Relaxed structures from a DFT study of a Si vacancy near the interface of Si3N4 on Si(001)

They can include metastable forms and reference structures, such as a clean host or a free molecule. Learned potentials proposed many of the starting structures, and made any amorphous part.

A periodic cell (H18N72Si162, charge -3, net moment 1 μB), relaxed in r2SCAN:
252
Lattice="11.5491 0 0 0 11.5491 0 0.5542 0.4135 28.1478" pbc="T T T"
H 7.316 2.577 0.029
N 6.931 3.527 0.024
N 11.393 5.098 0.047
Si 6.541 8.94 0.083
N 6.536 10.629 0.131
H 0.218 5.999 0.319
N 4.142 0.2 0.622
N 4.12 4.157 0.572
Si 9.766 0.525 0.782
Si 9.878 4.681 0.906
Si 9.705 8.48 0.991
Si 5.652 3.833 1.173
Si 2.552 11.396 1.292
Si 2.82 7.494 1.356
Si 5.653 11.421 1.446
Si 5.222 7.765 1.568
Si 1.1 3.032 1.704
Si 10.197 2.586 2.047
Si 2.079 5.434 2.429
Si 9.799 6.428 2.41
Si 6.058 1.95 2.542
Si 2.206 9.454 2.545
Si 9.695 10.254 2.473
Si 5.947 5.769 2.554
Si 5.753 9.648 2.923
Si 2.02 1.383 3.061
Si 8.19 2.222 3.664
Si 0.182 9.851 3.745
Si 0.192 6.017 3.777
Si 7.912 6.078 3.808
Si 3.987 5.69 3.891
Si 7.881 9.876 3.937
Si 4.138 1.885 3.989
Si 3.877 9.678 4.213
Si 0.591 0.334 4.892
Si 0.15 3.925 4.976
Si 7.998 4.091 5.123
Si 0.191 7.919 5.145
Si 8.061 0.325 5.169
Si 4.053 3.855 5.304
Si 3.983 7.643 5.309
Si 7.914 7.923 5.252
Si 4.16 0.092 5.462
Si 10.086 0.294 6.4
Si 2.013 4.009 6.486
Si 6.055 4.007 6.528
Si 9.919 4.106 6.495
Si 6.17 0.189 6.641
Si 2.058 7.825 6.607
Si 5.974 7.833 6.585
Si 9.863 7.902 6.569
Si 2.168 0.175 6.652
Si 9.926 9.882 7.844
Si 2.097 2.147 7.935
Si 9.895 2.174 7.851
Si 2.091 5.891 7.925
Si 6.012 5.916 7.935
Si 9.849 5.976 7.931
Si 6.054 9.766 7.943
Si 6.045 2.136 7.957
Si 2.147 9.758 7.952
Si 0.199 2.149 9.313
Si 7.992 2.142 9.271
Si 4.059 2.153 9.259
Si 0.207 5.939 9.319
Si 4.046 5.953 9.261
Si 7.927 5.96 9.3
Si 0.233 9.768 9.314
Si 4.096 9.78 9.284
Si 7.993 9.774 9.269
Si 0.213 0.185 10.61
Si 4.059 0.191 10.576
Si 7.937 0.189 10.577
Si 0.212 4.059 10.717
Si 4.047 4.065 10.657
Si 7.931 4.059 10.683
Si 0.225 7.835 10.716
Si 4.07 7.847 10.677
Si 7.93 7.852 10.701
Si 2.145 0.21 11.946
Si 5.992 0.228 11.903
Si 5.965 4.085 12.014
Si 9.837 11.674 11.951
Si 2.154 4.081 12.076
Si 9.84 4.07 12.068
Si 2.163 7.84 12.095
Si 5.977 7.841 12.07
Si 9.841 7.788 12.081
Si 2.174 2.109 13.345
Si 5.907 2.134 13.3
Si 9.831 2.062 13.256
Si 9.824 9.758 13.34
Si 2.11 9.858 13.319
Si 6.005 9.874 13.261
Si 5.913 5.922 13.522
Si 2.172 5.938 13.582
Si 9.833 5.922 13.567
Si 7.875 2.023 14.524
Si 11.75 2.03 14.589
Si 4.077 10.022 14.572
Si 7.886 9.742 14.668
Si 11.738 9.782 14.703
Si 4.047 2.194 14.792
Si 7.832 5.846 14.901
Si 11.786 5.929 14.975
Si 4.058 5.928 15.103
Si 7.859 11.721 15.921
Si 4.13 8.215 15.973
Si 11.659 11.727 16.014
Si 4.02 0.281 16.125
Si 7.867 3.747 16.076
Si 11.732 3.8 16.095
Si 7.777 7.865 16.138
Si 11.857 7.98 16.238
Si 3.992 3.808 16.57
H 9.615 9.794 17.143
Si 9.694 0.685 17.276
Si 9.804 3.156 17.271
Si 9.749 8.303 17.294
Si 2.367 8.684 17.394
Si 6.032 11.699 17.387
Si 1.999 11.785 17.403
Si 5.912 8.523 17.468
Si 6.161 3.216 17.639
Si 1.815 3.303 17.73
N 6.076 10.129 18.185
N 2.117 10.247 18.274
N 6.269 1.544 18.466
N 1.624 1.634 18.494
N 2.777 7.441 18.56
H 6.38 6.663 18.817
N 5.66 7.38 18.762
N 9.809 3.99 18.871
N 6.643 4.332 18.947
N 1.338 4.514 18.949
H 11.589 7.183 18.899
H 6.816 10.095 18.897
N 4.017 5.101 19.449
Si 4.18 6.835 19.425
N 11.131 9.89 19.441
Si 9.927 11.157 19.391
Si 1.357 7.335 19.543
Si 9.819 8.713 19.601
Si 8.225 4.059 19.66
Si 11.331 4.239 19.766
Si 1.243 10.147 19.798
Si 0.778 1.362 20.058
N 8.744 10.078 20.108
N 10.664 0.862 20.237
Si 6.405 1.684 20.225
Si 5.37 4.303 20.2
Si 2.467 4.888 20.271
H 10.044 1.643 20.419
N 7.822 2.612 20.605
N 1.626 8.73 20.561
N 5.104 2.709 20.72
N 0.498 2.918 20.67
N 1.738 6.329 20.82
N 1.585 11.53 20.818
H 4.004 10.264 20.877
N 9.293 7.762 20.971
H 6.128 8.691 21.022
N 8.387 5.045 21.07
N 4.146 7.165 21.203
N 10.944 5.06 21.276
N 5.985 0.567 21.523
Si 2.568 7.719 21.544
H 6.493 5.807 21.632
Si 8.35 9.223 21.593
N 5.768 5.103 21.682
Si 9.584 6.152 21.674
N 6.622 9.232 21.73
N 3.072 4.362 21.82
N 3.985 10.393 21.891
Si 8.293 3.586 21.982
Si 11.241 3.477 22.059
Si 4.879 1.799 22.184
Si 4.263 5.689 22.239
Si 2.646 11.467 22.242
Si 5.697 10.575 22.31
N 3.162 1.569 22.364
N 9.771 2.767 22.375
H 11.593 8.748 22.51
H 11.007 11.573 22.812
Si 2.49 3.095 22.853
N 11.295 7.95 23.061
N 2.391 8.065 23.128
N 0.806 3.02 23.235
N 8.962 9.546 23.22
N 9.247 6.431 23.391
N 7.969 3.809 23.682
Si 9.799 8.083 23.832
N 2.079 10.829 23.809
N 10.875 11.524 23.822
N 8.2 0.948 23.87
N 5.407 2.023 23.852
Si 9.083 2.419 23.902
N 4.17 5.92 23.934
Si 1.092 7.406 23.954
N 6.041 10.822 24.015
N 1.337 5.766 24.135
Si 9.21 11.084 24.193
H 4.413 7.909 24.299
Si 2.647 9.238 24.33
N 3.061 3.501 24.389
Si 8.341 5.343 24.449
Si 6.566 0.882 24.476
H 0.583 5.273 24.614
N 4.284 8.837 24.694
Si 2.801 5.163 24.799
Si 0.783 11.532 24.79
Si 11.973 2.731 24.872
N 6.985 6.302 24.851
Si 5.445 5.624 25.046
N 10.257 2.525 25.063
Si 4.438 2.796 25.13
N 1.388 8.418 25.336
Si 5.538 9.78 25.311
N 1.272 1.464 25.564
N 10.067 8.396 25.551
N 5.223 4.133 25.826
N 11.935 4.069 25.932
N 9.101 4.929 25.947
N 8.786 10.834 25.86
N 11.875 10.691 26.148
N 6.548 1.007 26.215
Si 10.273 3.756 26.227
N 6.95 8.854 26.265
Si 11.64 9.018 26.272
N 3.872 1.761 26.396
Si 6.702 7.095 26.411
Si 8.786 9.22 26.366
N 2.808 5.23 26.537
N 5.125 6.546 26.522
N 4.704 10.605 26.519
Si 2.241 1.678 27.031
H 3.996 10.061 26.994
Si 5.001 0.648 27.051
Si 7.986 11.935 27.058
Si 1.409 4.525 27.226
Si 4.446 5.069 27.183
H 10.134 3.295 27.601
Si 8.572 5.122 27.626
N 7.739 6.595 27.628
Si 11.986 11.046 27.837
N 9.042 1.311 27.905
N 11.583 9.226 28.026
N 2.045 11.796 28.026
N 1.801 3.059 28.065
H 8.303 7.313 28.069
H 2.998 8.144 28.076
N 8.824 8.995 28.072

A periodic cell (H18N72Si162, charge -3, net moment 1 μB), relaxed in r2SCAN:
252
Lattice="11.5491 0 0 0 11.5491 0 0.5542 0.4135 28.1478" pbc="T T T"
H 7.213 2.587 0.002
N 6.855 3.549 0.025
N 11.393 5.043 0.074
Si 6.584 8.969 0.101
N 6.589 10.657 0.141
H 0.146 5.981 0.306
N 4.028 3.895 0.488
N 4.196 0.233 0.566
Si 9.786 0.541 0.89
Si 9.921 4.573 0.996
Si 9.736 8.497 1.007
Si 2.467 3.351 1.215
Si 5.637 3.787 1.233
Si 2.58 0.044 1.266
Si 2.789 7.732 1.367
Si 5.668 11.445 1.433
Si 5.197 7.841 1.563
Si 2.095 5.633 2.349
Si 10.172 2.544 2.371
Si 9.768 6.419 2.377
Si 5.866 5.808 2.522
Si 9.68 10.249 2.51
Si 6.003 1.926 2.621
Si 2.165 9.681 2.579
Si 1.989 1.73 2.786
Si 5.73 9.692 2.939
Si 8.097 2.198 3.709
Si 0.14 5.968 3.729
Si 7.863 6.054 3.77
Si 0.14 9.999 3.833
Si 3.933 5.752 3.89
Si 4.025 1.892 3.955
Si 7.847 9.877 3.954
Si 3.843 9.738 4.224
Si 11.511 3.762 4.854
Si 0.285 0.509 5.108
Si 7.882 4.08 5.126
Si 0.153 7.929 5.098
Si 7.954 0.304 5.226
Si 7.85 7.899 5.232
Si 3.959 3.863 5.258
Si 3.933 7.691 5.309
Si 4.006 0.139 5.482
Si 1.893 3.918 6.405
Si 9.924 0.194 6.539
Si 5.943 4.012 6.524
Si 9.811 4.049 6.479
Si 9.812 7.865 6.54
Si 6.033 0.192 6.647
Si 1.99 7.814 6.593
Si 5.918 7.834 6.586
Si 2.004 0.151 6.68
Si 2.024 2.124 7.943
Si 9.793 2.141 7.886
Si 1.996 5.835 7.851
Si 5.931 5.911 7.931
Si 9.788 5.936 7.903
Si 9.8 9.795 7.91
Si 5.961 2.139 7.963
Si 2.07 9.731 7.967
Si 5.965 9.761 7.951
Si 3.95 5.923 9.228
Si 3.984 2.145 9.269
Si 7.9 2.138 9.295
Si 11.673 2.139 9.317
Si 7.862 5.936 9.283
Si 11.694 5.912 9.296
Si 4.014 9.749 9.295
Si 7.884 9.731 9.312
Si 11.703 9.735 9.326
Si 4 0.172 10.575
Si 7.874 0.171 10.585
Si 11.702 0.168 10.607
Si 11.703 4.047 10.717
Si 3.985 4.058 10.658
Si 7.867 4.056 10.694
Si 3.995 7.813 10.671
Si 7.849 7.808 10.717
Si 11.715 7.802 10.711
Si 2.089 0.195 11.944
Si 5.934 0.21 11.907
Si 5.903 4.079 12.025
Si 9.784 11.663 11.951
Si 2.097 4.073 12.079
Si 9.786 4.063 12.072
Si 2.101 7.822 12.097
Si 5.898 7.805 12.08
Si 9.782 7.767 12.078
Si 2.135 2.096 13.342
Si 5.87 2.118 13.3
Si 9.795 2.052 13.257
Si 9.786 9.743 13.334
Si 2.066 9.844 13.319
Si 5.961 9.851 13.259
Si 2.126 5.927 13.585
Si 5.869 5.901 13.552
Si 9.793 5.911 13.576
Si 7.843 2.015 14.525
Si 11.717 2.02 14.59
Si 4.038 10.012 14.569
Si 7.852 9.729 14.663
Si 11.7 9.771 14.706
Si 4.015 2.186 14.787
Si 7.802 5.839 14.914
Si 11.751 5.921 14.982
Si 4.013 5.919 15.109
Si 7.843 11.71 15.919
Si 4.115 8.211 15.974
Si 11.639 11.718 16.017
Si 4.004 0.276 16.124
Si 7.863 3.739 16.077
Si 11.719 3.789 16.098
Si 7.767 7.862 16.144
Si 11.838 7.974 16.246
Si 3.993 3.799 16.57
H 9.603 9.788 17.161
Si 9.678 0.675 17.283
Si 9.798 3.147 17.279
Si 9.737 8.296 17.31
Si 2.356 8.681 17.399
Si 6.024 11.697 17.386
Si 1.989 11.783 17.4
Si 5.904 8.525 17.464
Si 6.169 3.216 17.641
Si 1.814 3.307 17.731
N 6.062 10.129 18.187
N 2.112 10.247 18.275
N 6.284 1.544 18.462
N 1.626 1.635 18.49
N 2.776 7.442 18.566
H 6.38 6.661 18.802
N 5.663 7.381 18.757
N 9.813 3.995 18.875
N 1.348 4.525 18.949
H 11.591 7.189 18.921
H 6.801 10.092 18.901
N 6.656 4.333 18.95
N 4.028 5.105 19.447
Si 4.185 6.839 19.422
Si 9.931 11.154 19.401
N 11.137 9.889 19.454
Si 1.363 7.34 19.557
Si 9.826 8.711 19.618
Si 8.236 4.066 19.673
Si 11.34 4.246 19.762
Si 1.251 10.151 19.806
Si 0.788 1.365 20.057
N 8.754 10.075 20.129
N 10.675 0.864 20.236
Si 6.427 1.684 20.218
Si 5.38 4.303 20.195
Si 2.481 4.897 20.273
H 10.056 1.646 20.419
N 7.837 2.618 20.617
N 1.641 8.737 20.571
N 5.119 2.706 20.708
N 0.51 2.923 20.662
N 1.754 6.335 20.831
N 1.601 11.537 20.823
H 4.028 10.274 20.878
N 9.307 7.761 20.994
H 6.151 8.684 21.034
N 8.405 5.048 21.089
N 4.164 7.175 21.2
N 10.962 5.068 21.273
N 6.008 0.562 21.509
H 6.533 5.791 21.618
Si 2.587 7.727 21.552
Si 8.368 9.22 21.615
N 5.791 5.105 21.672
Si 9.606 6.152 21.694
N 6.64 9.223 21.748
N 3.103 4.376 21.82
N 4.007 10.401 21.892
Si 8.314 3.587 21.998
Si 11.264 3.489 22.052
Si 4.907 1.797 22.17
Si 4.298 5.705 22.232
Si 2.669 11.475 22.247
Si 5.721 10.577 22.311
N 3.19 1.577 22.371
N 9.8 2.776 22.383
H 11.609 8.776 22.528
Si 2.521 3.109 22.849
H 11.046 11.561 22.812
N 11.322 7.968 23.069
N 2.425 8.081 23.137
N 0.836 3.046 23.223
N 8.986 9.542 23.24
N 9.296 6.42 23.425
N 8.006 3.809 23.706
N 5.467 2.034 23.822
N 2.116 10.837 23.817
N 10.914 11.519 23.821
N 8.245 0.945 23.857
Si 9.123 2.417 23.911
N 4.232 5.946 23.933
Si 9.832 8.086 23.855
Si 1.119 7.434 23.963
N 6.077 10.827 24.014
N 1.371 5.79 24.112
H 4.459 7.923 24.25
Si 9.25 11.084 24.2
Si 2.69 9.25 24.342
N 3.104 3.531 24.38
Si 6.617 0.884 24.467
Si 8.395 5.327 24.493
H 0.62 5.281 24.575
N 4.33 8.827 24.693
Si 2.84 5.202 24.772
Si 0.818 11.542 24.795
Si 12 2.747 24.853
N 7.045 6.302 24.892
N 10.293 2.519 25.076
Si 4.486 2.793 25.081
Si 5.502 5.638 25.05
N 1.419 8.447 25.346
Si 5.592 9.765 25.305
N 1.323 1.49 25.522
N 10.11 8.409 25.569
N 5.248 4.135 25.807
N 11.963 4.087 25.909
N 8.833 10.847 25.87
N 9.121 4.886 26.011
N 6.622 1.02 26.203
N 11.903 10.731 26.17
N 3.952 1.716 26.302
Si 10.32 3.733 26.265
N 7.001 8.843 26.271
Si 11.679 9.055 26.297
Si 8.827 9.234 26.379
N 2.827 5.337 26.501
Si 6.778 7.085 26.461
N 4.775 10.586 26.519
N 5.207 6.507 26.593
Si 2.334 1.706 26.945
Si 5.073 0.638 27.015
H 4.097 10.043 27.039
Si 8.055 0.41 27.077
Si 4.446 5.046 27.112
Si 1.431 4.567 27.188
H 10.265 3.257 27.641
Si 8.597 5.092 27.699
N 7.816 6.599 27.684
N 9.108 1.33 27.939
N 2.074 3.162 27.92
Si 12.034 11.104 27.865
N 11.618 9.26 28.047
N 2.092 11.871 27.98
H 8.4 7.325 28.088
H 2.993 8.338 28.074
N 8.858 9.017 28.082

A periodic cell (H18N72Si162, charge -2), relaxed in r2SCAN:
252
Lattice="11.5491 0 0 0 11.5491 0 0.5542 0.4135 28.1478" pbc="T T T"
H 7.227 2.588 0.012
N 6.869 3.548 0.032
N 11.404 5.051 0.075
Si 6.585 8.974 0.086
N 6.602 10.662 0.146
H 0.16 5.99 0.302
N 4.038 3.904 0.48
N 4.205 0.239 0.566
Si 9.81 0.527 0.92
Si 9.929 4.599 0.992
Si 9.736 8.51 1
Si 2.481 3.358 1.202
Si 5.642 3.792 1.228
Si 2.59 0.049 1.259
Si 2.786 7.738 1.357
Si 5.673 11.443 1.431
Si 5.195 7.847 1.552
Si 2.096 5.636 2.334
Si 10.152 2.59 2.423
Si 9.761 6.44 2.37
Si 5.861 5.813 2.512
Si 9.676 10.243 2.522
Si 6.002 1.925 2.611
Si 2.163 9.686 2.572
Si 2.005 1.741 2.772
Si 5.722 9.69 2.936
Si 8.07 2.196 3.734
Si 0.132 5.966 3.706
Si 7.855 6.056 3.763
Si 0.136 9.993 3.83
Si 3.928 5.75 3.879
Si 4.03 1.887 3.951
Si 7.835 9.872 3.955
Si 3.835 9.733 4.22
Si 11.44 3.739 4.777
Si 0.257 0.491 5.12
Si 7.843 4.084 5.127
Si 0.145 7.92 5.098
Si 7.937 0.292 5.233
Si 3.944 3.858 5.242
Si 7.838 7.895 5.229
Si 3.923 7.684 5.301
Si 3.993 0.133 5.477
Si 1.857 3.876 6.348
Si 9.905 0.172 6.545
Si 5.914 4.008 6.525
Si 9.779 4.025 6.459
Si 9.801 7.856 6.534
Si 6.015 0.183 6.649
Si 1.981 7.799 6.584
Si 5.906 7.827 6.58
Si 1.989 0.134 6.674
Si 1.962 5.807 7.817
Si 2 2.111 7.925
Si 9.774 2.127 7.881
Si 5.912 5.906 7.927
Si 9.781 5.92 7.883
Si 5.952 9.75 7.949
Si 9.788 9.776 7.919
Si 5.944 2.132 7.959
Si 2.056 9.714 7.96
Si 3.922 5.903 9.204
Si 3.962 2.139 9.255
Si 7.883 2.13 9.291
Si 11.656 2.131 9.308
Si 7.852 5.919 9.268
Si 11.68 5.897 9.283
Si 3.999 9.74 9.286
Si 7.867 9.72 9.312
Si 11.694 9.721 9.325
Si 3.982 0.166 10.562
Si 7.861 0.164 10.58
Si 11.689 0.158 10.596
Si 3.967 4.05 10.646
Si 3.974 7.796 10.65
Si 7.855 4.048 10.688
Si 11.69 4.038 10.709
Si 7.84 7.792 10.703
Si 11.704 7.785 10.706
Si 2.075 0.189 11.934
Si 5.918 0.204 11.896
Si 9.774 11.657 11.943
Si 5.887 4.071 12.015
Si 2.084 4.064 12.071
Si 9.775 4.055 12.067
Si 2.091 7.811 12.092
Si 5.882 7.79 12.062
Si 9.771 7.76 12.073
Si 9.787 2.044 13.25
Si 5.945 9.841 13.244
Si 2.126 2.089 13.334
Si 5.862 2.111 13.291
Si 9.776 9.737 13.328
Si 2.051 9.838 13.308
Si 5.86 5.893 13.542
Si 2.119 5.916 13.581
Si 9.782 5.903 13.572
Si 7.835 2.011 14.514
Si 11.71 2.013 14.582
Si 4.025 10.005 14.555
Si 7.838 9.724 14.651
Si 11.687 9.765 14.698
Si 4.009 2.182 14.775
Si 7.793 5.834 14.905
Si 11.744 5.915 14.972
Si 4.008 5.914 15.098
Si 7.836 11.707 15.909
Si 4.106 8.21 15.966
Si 11.631 11.714 16.011
Si 4.003 0.27 16.114
Si 7.862 3.732 16.069
Si 11.713 3.782 16.09
Si 7.76 7.858 16.136
Si 11.827 7.969 16.239
Si 3.99 3.796 16.561
H 9.601 9.781 17.135
Si 9.672 0.668 17.278
Si 9.794 3.147 17.278
Si 9.729 8.293 17.309
Si 2.35 8.673 17.396
Si 6.021 11.697 17.383
Si 1.983 11.781 17.393
Si 5.898 8.524 17.456
Si 6.172 3.215 17.642
Si 1.81 3.309 17.728
N 6.061 10.127 18.177
N 2.107 10.244 18.261
N 6.281 1.545 18.457
N 1.626 1.637 18.478
N 2.77 7.436 18.558
N 5.656 7.375 18.74
H 6.375 6.658 18.79
N 9.814 3.996 18.869
N 6.658 4.334 18.944
N 1.347 4.528 18.942
H 11.588 7.189 18.919
H 6.793 10.089 18.897
N 4.027 5.103 19.44
Si 4.182 6.836 19.416
N 11.136 9.89 19.446
Si 9.931 11.156 19.402
Si 1.36 7.339 19.557
Si 9.824 8.715 19.619
Si 8.237 4.069 19.672
Si 11.341 4.248 19.758
Si 1.251 10.152 19.8
Si 0.793 1.368 20.052
N 8.754 10.08 20.131
N 10.679 0.871 20.222
Si 6.43 1.687 20.218
Si 5.38 4.305 20.192
Si 2.482 4.896 20.271
H 10.06 1.651 20.416
N 7.842 2.621 20.612
N 1.642 8.738 20.564
N 5.123 2.708 20.705
N 0.517 2.926 20.657
N 1.757 6.336 20.829
N 1.606 11.54 20.814
H 4.037 10.276 20.879
N 9.309 7.765 20.993
N 8.41 5.051 21.086
H 6.148 8.676 21.054
N 4.166 7.178 21.191
N 10.966 5.07 21.267
N 6.014 0.565 21.508
Si 2.59 7.731 21.547
H 6.538 5.795 21.609
Si 8.37 9.223 21.619
N 5.795 5.11 21.665
Si 9.611 6.156 21.692
N 3.109 4.38 21.817
N 6.643 9.225 21.755
N 4.014 10.405 21.892
Si 11.271 3.492 22.049
Si 8.321 3.59 21.997
Si 4.914 1.8 22.17
Si 4.302 5.71 22.227
Si 2.675 11.479 22.243
Si 5.727 10.582 22.314
N 3.196 1.581 22.369
N 9.806 2.778 22.378
H 11.615 8.789 22.532
Si 2.529 3.113 22.848
H 11.055 11.559 22.813
N 11.328 7.975 23.064
N 2.431 8.087 23.132
N 0.843 3.052 23.22
N 8.992 9.548 23.243
N 9.306 6.424 23.424
N 8.016 3.814 23.705
N 5.477 2.04 23.822
N 2.122 10.843 23.813
N 10.922 11.524 23.822
N 8.254 0.95 23.857
Si 9.131 2.422 23.909
N 4.239 5.954 23.928
Si 9.84 8.092 23.854
Si 1.126 7.44 23.959
N 6.085 10.835 24.017
N 1.379 5.797 24.107
H 4.466 7.932 24.25
Si 9.259 11.091 24.202
Si 2.696 9.256 24.337
N 3.112 3.537 24.377
Si 6.629 0.892 24.471
Si 8.404 5.333 24.491
H 0.626 5.286 24.566
N 4.335 8.836 24.694
Si 2.847 5.209 24.767
Si 0.827 11.549 24.793
Si 12.008 2.753 24.851
N 7.056 6.31 24.89
Si 5.511 5.649 25.044
N 10.301 2.523 25.076
Si 4.496 2.802 25.078
N 1.425 8.454 25.342
Si 5.598 9.774 25.304
N 1.333 1.497 25.52
N 10.118 8.417 25.569
N 5.258 4.145 25.802
N 11.97 4.094 25.907
N 8.85 10.861 25.878
N 9.129 4.891 26.013
N 6.641 1.032 26.211
N 11.913 10.739 26.172
N 3.966 1.726 26.301
Si 10.328 3.738 26.262
N 7.01 8.851 26.274
Si 11.686 9.062 26.294
Si 8.837 9.244 26.377
N 2.834 5.345 26.497
Si 6.787 7.091 26.458
N 4.79 10.596 26.523
N 5.214 6.518 26.588
Si 2.346 1.714 26.938
Si 5.088 0.649 27.014
H 4.1 10.06 27.034
Si 8.076 0.421 27.091
Si 4.454 5.056 27.103
Si 1.439 4.574 27.183
H 10.267 3.262 27.638
Si 8.602 5.097 27.697
N 7.819 6.602 27.687
N 2.082 3.168 27.916
Si 12.051 11.107 27.864
N 9.132 1.327 27.976
N 11.624 9.269 28.048
N 2.104 11.878 27.975
H 8.407 7.328 28.086
H 2.988 8.34 28.064
N 8.862 9.021 28.08
